Relaxed structures from a DFT study of thiophene adsorbed on TiN(111), with a full layer of O in the places of the next N

They can include metastable forms and reference structures, such as a clean host or a free molecule. Learned potentials proposed many of the starting structures, and made any amorphous part.

A slab (C4H4N36O24STi48), relaxed in r2SCAN+rVV10 with the first 48 atoms held:
117
Lattice="10.3475 0 0 -5.1737 8.9612 0 0 0 30" pbc="T T F"
O 1.725 0 5
O 6.898 0 5
O -0.862 1.494 5
O 4.311 1.494 5
O 1.725 2.987 5
O 6.898 2.987 5
O -0.862 4.481 5
O 4.311 4.481 5
O -3.449 5.974 5
O 1.725 5.974 5
O -0.862 7.468 5
O 4.311 7.468 5
Ti 3.449 0 5.95
Ti 8.623 0 5.95
Ti 0.862 1.494 5.95
Ti 6.036 1.494 5.95
Ti -1.725 2.987 5.95
Ti 3.449 2.987 5.95
Ti 0.862 4.481 5.95
Ti 6.036 4.481 5.95
Ti -1.725 5.974 5.95
Ti 3.449 5.974 5.95
Ti -4.311 7.468 5.95
Ti 0.862 7.468 5.95
N 0 0 7.17
N 5.174 0 7.17
N 2.587 1.494 7.17
N 7.761 1.494 7.17
N 0 2.987 7.17
N 5.174 2.987 7.17
N -2.587 4.481 7.17
N 2.587 4.481 7.17
N 0 5.974 7.17
N 5.174 5.974 7.17
N -2.587 7.468 7.17
N 2.587 7.468 7.17
Ti 1.725 0 8.389
Ti 6.898 0 8.389
Ti -0.862 1.494 8.389
Ti 4.311 1.494 8.389
Ti 1.725 2.987 8.389
Ti 6.898 2.987 8.389
Ti -0.862 4.481 8.389
Ti 4.311 4.481 8.389
Ti -3.449 5.974 8.389
Ti 1.725 5.974 8.389
Ti -0.862 7.468 8.389
Ti 4.311 7.468 8.389
N 3.45 0.001 9.608
N 8.624 0.002 9.61
N 0.863 1.496 9.609
N 6.037 1.494 9.61
N -1.724 2.989 9.609
N 3.45 2.988 9.609
N 0.864 4.483 9.609
N 6.037 4.482 9.608
N -1.724 5.976 9.609
N 3.45 5.976 9.611
N -4.311 7.469 9.609
N 0.864 7.469 9.61
Ti 0.003 0.004 10.819
Ti 5.174 0.003 10.818
Ti 2.589 1.496 10.819
Ti 7.763 1.497 10.819
Ti 0.002 2.991 10.818
Ti 5.175 2.991 10.819
Ti -2.586 4.484 10.821
Ti 2.589 4.481 10.818
Ti 0 5.976 10.82
Ti 5.178 5.976 10.818
Ti -2.585 7.47 10.819
Ti 2.589 7.471 10.822
N 1.727 0.003 12.056
N 6.901 0.002 12.061
N -0.862 1.493 12.06
N 4.312 1.497 12.057
N 1.726 2.99 12.057
N 6.899 2.991 12.057
N -0.86 4.483 12.058
N 4.312 4.484 12.059
N -3.447 5.977 12.058
N 1.726 5.976 12.059
N -0.859 7.47 12.059
N 4.312 7.471 12.06
Ti 3.451 0.011 13.298
Ti 8.632 0.015 13.324
Ti 0.871 1.509 13.297
Ti 6.043 1.506 13.294
Ti -1.715 3.004 13.297
Ti 3.459 2.996 13.302
Ti 0.868 4.494 13.299
Ti 6.046 4.489 13.299
Ti -1.722 5.987 13.298
Ti 3.461 5.98 13.31
Ti -4.304 7.478 13.294
Ti 0.862 7.481 13.313
O 0.007 0.004 14.227
O 5.171 0.004 14.227
O 2.588 1.496 14.23
O 7.761 1.501 14.227
O 0.001 2.988 14.23
O 5.174 2.987 14.231
O -2.585 4.482 14.232
O 2.587 4.479 14.225
O 0 5.975 14.232
O 5.176 5.975 14.231
O -2.586 7.47 14.232
O 2.588 7.467 14.205
H 9.012 0.868 16.93
H 6.387 0.685 16.983
C 3.297 8.899 17.026
H 4.965 7.456 17.122
C 3.909 7.678 17.126
C 1.883 8.8 17.055
H 0.436 7.141 17.218
C 1.45 7.508 17.176
S 2.764 6.416 17.257

A slab (C4H4N36O24STi48), relaxed in r2SCAN+rVV10 with the first 48 atoms held:
117
Lattice="10.3475 0 0 -5.1737 8.9612 0 0 0 30" pbc="T T F"
O 1.725 0 5
O 6.898 0 5
O -0.862 1.494 5
O 4.311 1.494 5
O 1.725 2.987 5
O 6.898 2.987 5
O -0.862 4.481 5
O 4.311 4.481 5
O -3.449 5.974 5
O 1.725 5.974 5
O -0.862 7.468 5
O 4.311 7.468 5
Ti 3.449 0 5.95
Ti 8.623 0 5.95
Ti 0.862 1.494 5.95
Ti 6.036 1.494 5.95
Ti -1.725 2.987 5.95
Ti 3.449 2.987 5.95
Ti 0.862 4.481 5.95
Ti 6.036 4.481 5.95
Ti -1.725 5.974 5.95
Ti 3.449 5.974 5.95
Ti -4.311 7.468 5.95
Ti 0.862 7.468 5.95
N 0 0 7.17
N 5.174 0 7.17
N 2.587 1.494 7.17
N 7.761 1.494 7.17
N 0 2.987 7.17
N 5.174 2.987 7.17
N -2.587 4.481 7.17
N 2.587 4.481 7.17
N 0 5.974 7.17
N 5.174 5.974 7.17
N -2.587 7.468 7.17
N 2.587 7.468 7.17
Ti 1.725 0 8.389
Ti 6.898 0 8.389
Ti -0.862 1.494 8.389
Ti 4.311 1.494 8.389
Ti 1.725 2.987 8.389
Ti 6.898 2.987 8.389
Ti -0.862 4.481 8.389
Ti 4.311 4.481 8.389
Ti -3.449 5.974 8.389
Ti 1.725 5.974 8.389
Ti -0.862 7.468 8.389
Ti 4.311 7.468 8.389
N 3.449 0.002 9.609
N 8.624 0.002 9.61
N 0.863 1.495 9.61
N 6.036 1.495 9.608
N -1.723 2.988 9.61
N 3.45 2.989 9.609
N 0.864 4.482 9.608
N 6.037 4.482 9.608
N -1.723 5.975 9.608
N 3.45 5.976 9.609
N -4.311 7.469 9.611
N 0.863 7.47 9.609
Ti 0.001 0.004 10.821
Ti 5.174 0.004 10.818
Ti 2.59 1.497 10.82
Ti 7.76 1.496 10.819
Ti 0.003 2.991 10.819
Ti 5.176 2.99 10.822
Ti -2.586 4.484 10.819
Ti 2.588 4.484 10.819
Ti 0.001 5.976 10.819
Ti 5.175 5.974 10.818
Ti -2.582 7.469 10.817
Ti 2.588 7.469 10.819
N 1.726 0.004 12.059
N 6.903 0.002 12.059
N -0.86 1.494 12.061
N 4.313 1.495 12.058
N 1.724 2.987 12.061
N 6.899 2.99 12.057
N -0.861 4.484 12.056
N 4.313 4.484 12.058
N -3.448 5.977 12.058
N 1.726 5.976 12.057
N -0.861 7.47 12.057
N 4.312 7.47 12.059
Ti 3.457 0.011 13.3
Ti 8.625 0.013 13.32
Ti 0.871 1.511 13.323
Ti 6.037 1.507 13.298
Ti -1.72 2.999 13.29
Ti 3.458 3.003 13.293
Ti 0.873 4.496 13.298
Ti 6.045 4.489 13.3
Ti -1.715 5.981 13.303
Ti 3.458 5.985 13.298
Ti -4.3 7.473 13.304
Ti 0.866 7.479 13.296
O 5.176 0.001 14.231
O 2.589 1.495 14.232
O 7.758 1.497 14.228
O 0.001 2.995 14.227
O 5.175 2.989 14.232
O -2.585 4.482 14.231
O 2.587 4.483 14.232
O 0.001 5.976 14.23
O 5.175 5.976 14.231
O -2.583 7.467 14.224
O 2.585 7.467 14.228
O -5.172 8.959 14.204
H -1.273 2.252 16.939
C 8.905 0.048 17.046
C 9.574 1.296 17.025
H 2.658 8.892 16.979
C 0.586 1.166 17.118
H 1.335 1.943 17.123
H 4.368 6.899 17.185
C 4.597 7.953 17.156
S -4.128 8.484 17.235

A slab (C4H4N36O24STi48), relaxed in r2SCAN+rVV10 with the first 48 atoms held:
117
Lattice="10.3475 0 0 -5.1737 8.9612 0 0 0 30" pbc="T T F"
O 1.725 0 5
O 6.898 0 5
O -0.862 1.494 5
O 4.311 1.494 5
O 1.725 2.987 5
O 6.898 2.987 5
O -0.862 4.481 5
O 4.311 4.481 5
O -3.449 5.974 5
O 1.725 5.974 5
O -0.862 7.468 5
O 4.311 7.468 5
Ti 3.449 0 5.95
Ti 8.623 0 5.95
Ti 0.862 1.494 5.95
Ti 6.036 1.494 5.95
Ti -1.725 2.987 5.95
Ti 3.449 2.987 5.95
Ti 0.862 4.481 5.95
Ti 6.036 4.481 5.95
Ti -1.725 5.974 5.95
Ti 3.449 5.974 5.95
Ti -4.311 7.468 5.95
Ti 0.862 7.468 5.95
N 0 0 7.17
N 5.174 0 7.17
N 2.587 1.494 7.17
N 7.761 1.494 7.17
N 0 2.987 7.17
N 5.174 2.987 7.17
N -2.587 4.481 7.17
N 2.587 4.481 7.17
N 0 5.974 7.17
N 5.174 5.974 7.17
N -2.587 7.468 7.17
N 2.587 7.468 7.17
Ti 1.725 0 8.389
Ti 6.898 0 8.389
Ti -0.862 1.494 8.389
Ti 4.311 1.494 8.389
Ti 1.725 2.987 8.389
Ti 6.898 2.987 8.389
Ti -0.862 4.481 8.389
Ti 4.311 4.481 8.389
Ti -3.449 5.974 8.389
Ti 1.725 5.974 8.389
Ti -0.862 7.468 8.389
Ti 4.311 7.468 8.389
N 3.449 0.002 9.609
N 8.624 0.002 9.61
N 0.863 1.495 9.61
N 6.036 1.495 9.609
N -1.723 2.988 9.61
N 3.45 2.989 9.608
N 0.864 4.482 9.608
N 6.037 4.482 9.608
N -1.724 5.975 9.609
N 3.45 5.976 9.61
N -4.311 7.469 9.611
N 0.863 7.469 9.609
Ti 0 0.003 10.821
Ti 5.174 0.003 10.817
Ti 2.59 1.497 10.819
Ti 7.761 1.496 10.819
Ti 0.002 2.992 10.819
Ti 5.175 2.99 10.822
Ti -2.586 4.483 10.819
Ti 2.588 4.483 10.819
Ti 0.002 5.976 10.82
Ti 5.176 5.974 10.818
Ti -2.584 7.47 10.818
Ti 2.587 7.471 10.818
N 1.726 0.002 12.059
N 6.903 0.002 12.059
N -0.862 1.494 12.061
N 4.313 1.495 12.058
N 1.725 2.988 12.06
N 6.899 2.99 12.057
N -0.861 4.484 12.057
N 4.313 4.483 12.057
N -3.449 5.978 12.06
N 1.725 5.976 12.056
N -0.861 7.47 12.057
N 4.312 7.471 12.059
Ti 3.458 0.013 13.298
Ti 8.625 0.012 13.327
Ti 0.872 1.512 13.312
Ti 6.037 1.507 13.294
Ti -1.719 3 13.292
Ti 3.457 3.002 13.297
Ti 0.871 4.495 13.301
Ti 6.044 4.489 13.302
Ti -1.715 5.981 13.3
Ti 3.456 5.983 13.292
Ti -4.3 7.473 13.313
Ti 0.865 7.479 13.296
O 0.002 0 14.204
O 5.176 0.001 14.231
O 2.589 1.494 14.232
O 7.759 1.497 14.228
O 0.001 2.992 14.228
O 5.174 2.989 14.232
O -2.586 4.482 14.231
O 2.587 4.483 14.232
O 0.001 5.976 14.231
O 5.173 5.974 14.23
O -2.582 7.469 14.225
O 2.584 7.467 14.227
C 8.854 0.177 17.043
H 7.787 0.333 16.965
C -0.537 1.222 17.092
H -0.785 2.274 17.055
H 3.774 6.933 17.075
C 4.256 7.897 17.1
C 0.746 0.755 17.185
H 1.664 1.32 17.233
S -4.389 8.006 17.214

A slab (C4H4N36O24STi48), relaxed in r2SCAN+rVV10 with the first 48 atoms held:
117
Lattice="10.3475 0 0 -5.1737 8.9612 0 0 0 30" pbc="T T F"
O 1.725 0 5
O 6.898 0 5
O -0.862 1.494 5
O 4.311 1.494 5
O 1.725 2.987 5
O 6.898 2.987 5
O -0.862 4.481 5
O 4.311 4.481 5
O -3.449 5.974 5
O 1.725 5.974 5
O -0.862 7.468 5
O 4.311 7.468 5
Ti 3.449 0 5.95
Ti 8.623 0 5.95
Ti 0.862 1.494 5.95
Ti 6.036 1.494 5.95
Ti -1.725 2.987 5.95
Ti 3.449 2.987 5.95
Ti 0.862 4.481 5.95
Ti 6.036 4.481 5.95
Ti -1.725 5.974 5.95
Ti 3.449 5.974 5.95
Ti -4.311 7.468 5.95
Ti 0.862 7.468 5.95
N 0 0 7.17
N 5.174 0 7.17
N 2.587 1.494 7.17
N 7.761 1.494 7.17
N 0 2.987 7.17
N 5.174 2.987 7.17
N -2.587 4.481 7.17
N 2.587 4.481 7.17
N 0 5.974 7.17
N 5.174 5.974 7.17
N -2.587 7.468 7.17
N 2.587 7.468 7.17
Ti 1.725 0 8.389
Ti 6.898 0 8.389
Ti -0.862 1.494 8.389
Ti 4.311 1.494 8.389
Ti 1.725 2.987 8.389
Ti 6.898 2.987 8.389
Ti -0.862 4.481 8.389
Ti 4.311 4.481 8.389
Ti -3.449 5.974 8.389
Ti 1.725 5.974 8.389
Ti -0.862 7.468 8.389
Ti 4.311 7.468 8.389
N 3.45 0.001 9.61
N 8.623 0.001 9.608
N 0.864 1.494 9.609
N 6.037 1.496 9.608
N -1.723 2.988 9.609
N 3.45 2.989 9.609
N 0.864 4.482 9.609
N 6.037 4.482 9.61
N -1.724 5.976 9.61
N 3.449 5.976 9.608
N -4.311 7.469 9.611
N 0.862 7.469 9.61
Ti 0 0.004 10.818
Ti 5.176 0.005 10.819
Ti 2.587 1.498 10.82
Ti 7.761 1.496 10.82
Ti 0.003 2.988 10.818
Ti 5.175 2.989 10.819
Ti -2.585 4.482 10.818
Ti 2.589 4.484 10.822
Ti 0.001 5.976 10.819
Ti 5.172 5.976 10.818
Ti -2.584 7.469 10.821
Ti 2.589 7.469 10.819
N 1.726 0.003 12.059
N 6.9 0.003 12.057
N -0.861 1.496 12.057
N 4.312 1.494 12.06
N 1.725 2.989 12.058
N 6.899 2.989 12.056
N -0.863 4.486 12.059
N 4.312 4.483 12.058
N -3.447 5.976 12.059
N 1.727 5.977 12.057
N -0.863 7.468 12.061
N 4.314 7.47 12.059
Ti 3.46 0.017 13.312
Ti 8.625 0.012 13.3
Ti 0.869 1.507 13.3
Ti 6.043 1.509 13.302
Ti -1.716 2.995 13.295
Ti 3.458 3.001 13.295
Ti 0.873 4.488 13.295
Ti 6.04 4.491 13.292
Ti -1.716 5.982 13.328
Ti 3.452 5.985 13.302
Ti -4.313 7.48 13.309
Ti 0.87 7.479 13.291
O -0.002 0.004 14.225
O 5.177 0.003 14.228
O 2.586 1.495 14.232
O 7.761 1.495 14.231
O 0 2.989 14.231
O 5.176 2.988 14.232
O 2.588 4.482 14.232
O 7.761 4.477 14.226
O 0.003 5.973 14.228
O 5.174 5.974 14.23
O -2.589 7.469 14.204
O 2.587 7.469 14.231
H -1.171 5.248 16.928
C -1.745 6.161 17.021
H -0.115 7.659 17.007
H 6.549 5.352 17.088
C -3.111 6.184 17.104
C -1.176 7.458 17.065
H 3.197 0.548 17.227
S -3.7 7.783 17.236
C -2.121 8.442 17.178

A slab (C4H4N36O24STi48), relaxed in r2SCAN+rVV10 with the first 48 atoms held:
117
Lattice="10.3475 0 0 -5.1737 8.9612 0 0 0 30" pbc="T T F"
O 1.725 0 5
O 6.898 0 5
O -0.862 1.494 5
O 4.311 1.494 5
O 1.725 2.987 5
O 6.898 2.987 5
O -0.862 4.481 5
O 4.311 4.481 5
O -3.449 5.974 5
O 1.725 5.974 5
O -0.862 7.468 5
O 4.311 7.468 5
Ti 3.449 0 5.95
Ti 8.623 0 5.95
Ti 0.862 1.494 5.95
Ti 6.036 1.494 5.95
Ti -1.725 2.987 5.95
Ti 3.449 2.987 5.95
Ti 0.862 4.481 5.95
Ti 6.036 4.481 5.95
Ti -1.725 5.974 5.95
Ti 3.449 5.974 5.95
Ti -4.311 7.468 5.95
Ti 0.862 7.468 5.95
N 0 0 7.17
N 5.174 0 7.17
N 2.587 1.494 7.17
N 7.761 1.494 7.17
N 0 2.987 7.17
N 5.174 2.987 7.17
N -2.587 4.481 7.17
N 2.587 4.481 7.17
N 0 5.974 7.17
N 5.174 5.974 7.17
N -2.587 7.468 7.17
N 2.587 7.468 7.17
Ti 1.725 0 8.389
Ti 6.898 0 8.389
Ti -0.862 1.494 8.389
Ti 4.311 1.494 8.389
Ti 1.725 2.987 8.389
Ti 6.898 2.987 8.389
Ti -0.862 4.481 8.389
Ti 4.311 4.481 8.389
Ti -3.449 5.974 8.389
Ti 1.725 5.974 8.389
Ti -0.862 7.468 8.389
Ti 4.311 7.468 8.389
N 3.455 0 9.614
N 0.864 1.495 9.618
N 6.035 1.488 9.615
N -1.716 3.002 9.595
N 3.457 2.974 9.596
N 0.862 4.487 9.614
N 6.036 4.483 9.618
N -1.719 5.977 9.615
N 3.446 5.979 9.614
N 0.863 7.469 9.605
N 6.021 7.468 9.595
N 3.444 8.958 9.615
Ti 2.61 1.493 10.836
Ti 7.784 1.535 10.779
Ti -0.009 3.01 10.829
Ti 5.165 2.966 10.828
Ti 2.609 4.443 10.781
Ti -2.562 4.484 10.829
Ti 5.162 5.994 10.836
Ti -2.631 7.468 10.781
Ti 5.16 8.943 10.828
Ti 0.028 6.023 10.878
Ti 2.537 7.472 10.875
Ti 0.029 8.92 10.875
N 6.927 0.051 12.013
N 1.757 5.927 12.008
N -0.92 7.472 12.008
N -0.863 1.506 12.058
N 4.311 1.498 12.059
N 1.735 2.984 12.06
N 6.91 2.992 12.059
N -0.863 4.479 12.058
N 4.313 4.471 12.063
N 6.891 5.981 12.06
N 4.316 7.47 12.059
N -3.458 8.958 12.063
Ti 8.585 0.004 13.207
Ti 6.058 1.463 13.208
Ti 0.885 4.523 13.205
Ti -1.699 6.015 13.205
Ti 3.408 5.99 13.209
Ti -1.69 8.933 13.21
Ti 0.878 1.505 13.332
Ti 6.038 4.5 13.332
Ti -1.725 2.987 13.374
Ti 3.458 3.011 13.364
Ti -4.295 7.487 13.364
O 0.006 0.004 14.234
O 2.585 1.502 14.234
O 7.763 1.497 14.248
O -0.006 2.982 14.236
O 5.174 2.994 14.234
O 7.759 4.473 14.237
O 5.182 5.976 14.234
O 2.581 4.484 14.254
O 0.012 5.995 14.329
O -2.581 7.464 14.254
O 5.171 0 14.352
O 2.589 7.466 14.35
Ti 0.867 7.474 14.967
H 1.145 5.187 16.957
H -1.181 6.438 16.965
H 4.319 0.087 17.14
C 1.028 6.252 17.102
C -0.227 6.927 17.105
H 3.144 6.898 17.131
C 2.091 7.127 17.188
C -0.083 8.296 17.192
S 1.575 8.771 17.34

A slab (C4H4N36O24STi48), relaxed in rev-vdW-DF2 with the first 48 atoms held:
117
Lattice="10.362 0 0 -5.181 8.9737 0 0 0 30.042" pbc="T T F"
O 1.727 0 5.007
O 6.908 0 5.007
O -0.863 1.496 5.007
O 4.317 1.496 5.007
O 1.727 2.991 5.007
O 6.908 2.991 5.007
O -0.863 4.487 5.007
O 4.317 4.487 5.007
O -3.454 5.982 5.007
O 1.727 5.982 5.007
O -0.863 7.479 5.007
O 4.317 7.479 5.007
Ti 3.454 0 5.958
Ti 8.635 0 5.958
Ti 0.863 1.496 5.958
Ti 6.045 1.496 5.958
Ti -1.727 2.991 5.958
Ti 3.454 2.991 5.958
Ti 0.863 4.487 5.958
Ti 6.045 4.487 5.958
Ti -1.727 5.982 5.958
Ti 3.454 5.982 5.958
Ti -4.317 7.479 5.958
Ti 0.863 7.479 5.958
N 0 0 7.18
N 5.181 0 7.18
N 2.591 1.496 7.18
N 7.772 1.496 7.18
N 0 2.991 7.18
N 5.181 2.991 7.18
N -2.591 4.487 7.18
N 2.591 4.487 7.18
N 0 5.982 7.18
N 5.181 5.982 7.18
N -2.591 7.479 7.18
N 2.591 7.479 7.18
Ti 1.727 0 8.401
Ti 6.908 0 8.401
Ti -0.863 1.496 8.401
Ti 4.317 1.496 8.401
Ti 1.727 2.991 8.401
Ti 6.908 2.991 8.401
Ti -0.863 4.487 8.401
Ti 4.317 4.487 8.401
Ti -3.454 5.982 8.401
Ti 1.727 5.982 8.401
Ti -0.863 7.479 8.401
Ti 4.317 7.479 8.401
N 3.455 0.002 9.623
N 8.635 0.002 9.621
N 0.865 1.497 9.622
N 6.045 1.498 9.622
N -1.726 2.993 9.622
N 3.455 2.993 9.622
N 0.864 4.488 9.621
N 6.046 4.489 9.622
N -1.726 5.984 9.623
N 3.454 5.984 9.622
N -4.317 7.48 9.623
N 0.864 7.48 9.622
Ti -0.001 0.004 10.833
Ti 5.183 0.004 10.834
Ti 2.592 1.5 10.834
Ti 7.773 1.498 10.837
Ti 0.001 2.995 10.835
Ti 5.183 2.995 10.833
Ti -2.59 4.488 10.834
Ti 2.591 4.49 10.835
Ti 0.002 5.984 10.834
Ti 5.181 5.984 10.834
Ti -2.588 7.482 10.836
Ti 2.592 7.482 10.834
N 1.729 0.002 12.073
N 6.91 0.003 12.072
N -0.863 1.498 12.072
N 4.317 1.496 12.074
N 1.728 2.995 12.071
N 6.908 2.994 12.072
N -0.863 4.491 12.074
N 4.319 4.489 12.072
N -3.453 5.984 12.073
N 1.728 5.985 12.072
N -0.864 7.482 12.074
N 4.32 7.481 12.074
Ti 3.461 0.014 13.338
Ti 8.637 0.011 13.318
Ti 0.867 1.507 13.309
Ti 6.053 1.509 13.314
Ti -1.719 2.999 13.313
Ti 3.462 3.005 13.313
Ti 0.87 4.494 13.317
Ti 6.051 4.496 13.317
Ti -1.718 5.989 13.325
Ti 3.456 5.994 13.318
Ti -4.318 7.489 13.325
Ti 0.87 7.488 13.309
O -2.592 7.479 14.234
O -0.001 0.003 14.256
O 5.183 0.003 14.255
O 2.59 1.502 14.253
O 7.772 1.497 14.259
O 0.001 2.993 14.259
O 5.181 2.993 14.258
O -2.591 4.488 14.258
O 2.591 4.488 14.257
O 0.003 5.983 14.255
O 5.18 5.981 14.252
O 2.591 7.479 14.257
H 3.975 0.698 17.04
H -0.165 7.24 17.104
C -1.793 8.757 17.12
H 1.33 0.614 17.177
C -1.233 7.45 17.155
C -3.166 8.745 17.19
H -2.055 5.392 17.288
C -2.191 6.469 17.25
S -3.773 7.141 17.3

A slab (C4H4N36O24STi48), relaxed in vdW-DF2 with the first 48 atoms held:
117
Lattice="10.6041 0 0 -5.3021 9.1834 0 0 0 30.744" pbc="T T F"
O 1.768 0 5.124
O 7.069 0 5.124
O -0.883 1.531 5.124
O 4.418 1.531 5.124
O 1.768 3.061 5.124
O 7.069 3.061 5.124
O -0.883 4.592 5.124
O 4.418 4.592 5.124
O -3.535 6.122 5.124
O 1.768 6.122 5.124
O -0.883 7.653 5.124
O 4.418 7.653 5.124
Ti 3.534 0 6.098
Ti 8.837 0 6.098
Ti 0.883 1.531 6.098
Ti 6.186 1.531 6.098
Ti -1.768 3.061 6.098
Ti 3.534 3.061 6.098
Ti 0.883 4.592 6.098
Ti 6.186 4.592 6.098
Ti -1.768 6.122 6.098
Ti 3.534 6.122 6.098
Ti -4.418 7.653 6.098
Ti 0.883 7.653 6.098
N 0 0 7.348
N 5.302 0 7.348
N 2.651 1.531 7.348
N 7.953 1.531 7.348
N 0 3.061 7.348
N 5.302 3.061 7.348
N -2.651 4.592 7.348
N 2.651 4.592 7.348
N 0 6.122 7.348
N 5.302 6.122 7.348
N -2.651 7.653 7.348
N 2.651 7.653 7.348
Ti 1.768 0 8.597
Ti 7.069 0 8.597
Ti -0.883 1.531 8.597
Ti 4.418 1.531 8.597
Ti 1.768 3.061 8.597
Ti 7.069 3.061 8.597
Ti -0.883 4.592 8.597
Ti 4.418 4.592 8.597
Ti -3.535 6.122 8.597
Ti 1.768 6.122 8.597
Ti -0.883 7.653 8.597
Ti 4.418 7.653 8.597
N 0.885 1.531 9.832
N 6.187 1.532 9.831
N -1.767 6.124 9.834
N 3.535 6.124 9.832
N 3.536 0.001 9.853
N 8.837 0.001 9.851
N -1.767 3.063 9.852
N 3.535 3.063 9.851
N 0.885 4.593 9.852
N 6.187 4.593 9.852
N -4.418 7.654 9.853
N 0.883 7.654 9.852
Ti 0.015 0.03 11.091
Ti 5.32 0.03 11.089
Ti 2.623 1.535 11.088
Ti 7.925 1.533 11.089
Ti 0.017 3.038 11.086
Ti 5.318 3.038 11.087
Ti -2.634 4.621 11.093
Ti 2.668 4.62 11.093
Ti -0.029 6.125 11.089
Ti 5.273 6.125 11.086
Ti -2.634 7.629 11.092
Ti 2.668 7.63 11.088
N 1.762 0.014 12.349
N 7.065 0.012 12.349
N -0.871 1.533 12.349
N 4.413 4.604 12.35
N 1.782 6.124 12.35
N 4.432 1.532 12.35
N 1.762 3.052 12.352
N 7.064 3.051 12.352
N -0.89 4.607 12.354
N -3.521 6.123 12.352
N -0.888 7.643 12.354
N 4.413 7.644 12.353
Ti 3.545 0.011 13.573
Ti 8.843 0.008 13.573
Ti -1.761 3.065 13.567
Ti 3.539 3.071 13.572
Ti 0.892 4.595 13.566
Ti 6.188 4.6 13.563
Ti -4.42 7.662 13.572
Ti 0.887 7.665 13.565
Ti 0.891 1.54 13.773
Ti 6.193 1.544 13.776
Ti -1.761 6.127 13.816
Ti 3.538 6.134 13.781
O -2.646 7.646 14.548
O 0.008 0.019 14.567
O 5.314 0.018 14.567
O 2.638 1.533 14.572
O 7.939 1.531 14.572
O 5.309 3.05 14.573
O 0.007 3.05 14.57
O -2.644 4.601 14.571
O 2.661 4.608 14.571
O -0.007 6.122 14.571
O 5.288 6.121 14.569
O 2.658 7.642 14.572
H -0.7 5.935 17.507
H -0.382 8.55 17.537
H 7.351 5.269 17.598
C -2.84 6.264 17.606
C -1.518 6.64 17.558
C -1.345 8.06 17.578
C -2.537 8.74 17.642
H 2.601 0.621 17.659
S -3.893 7.647 17.679
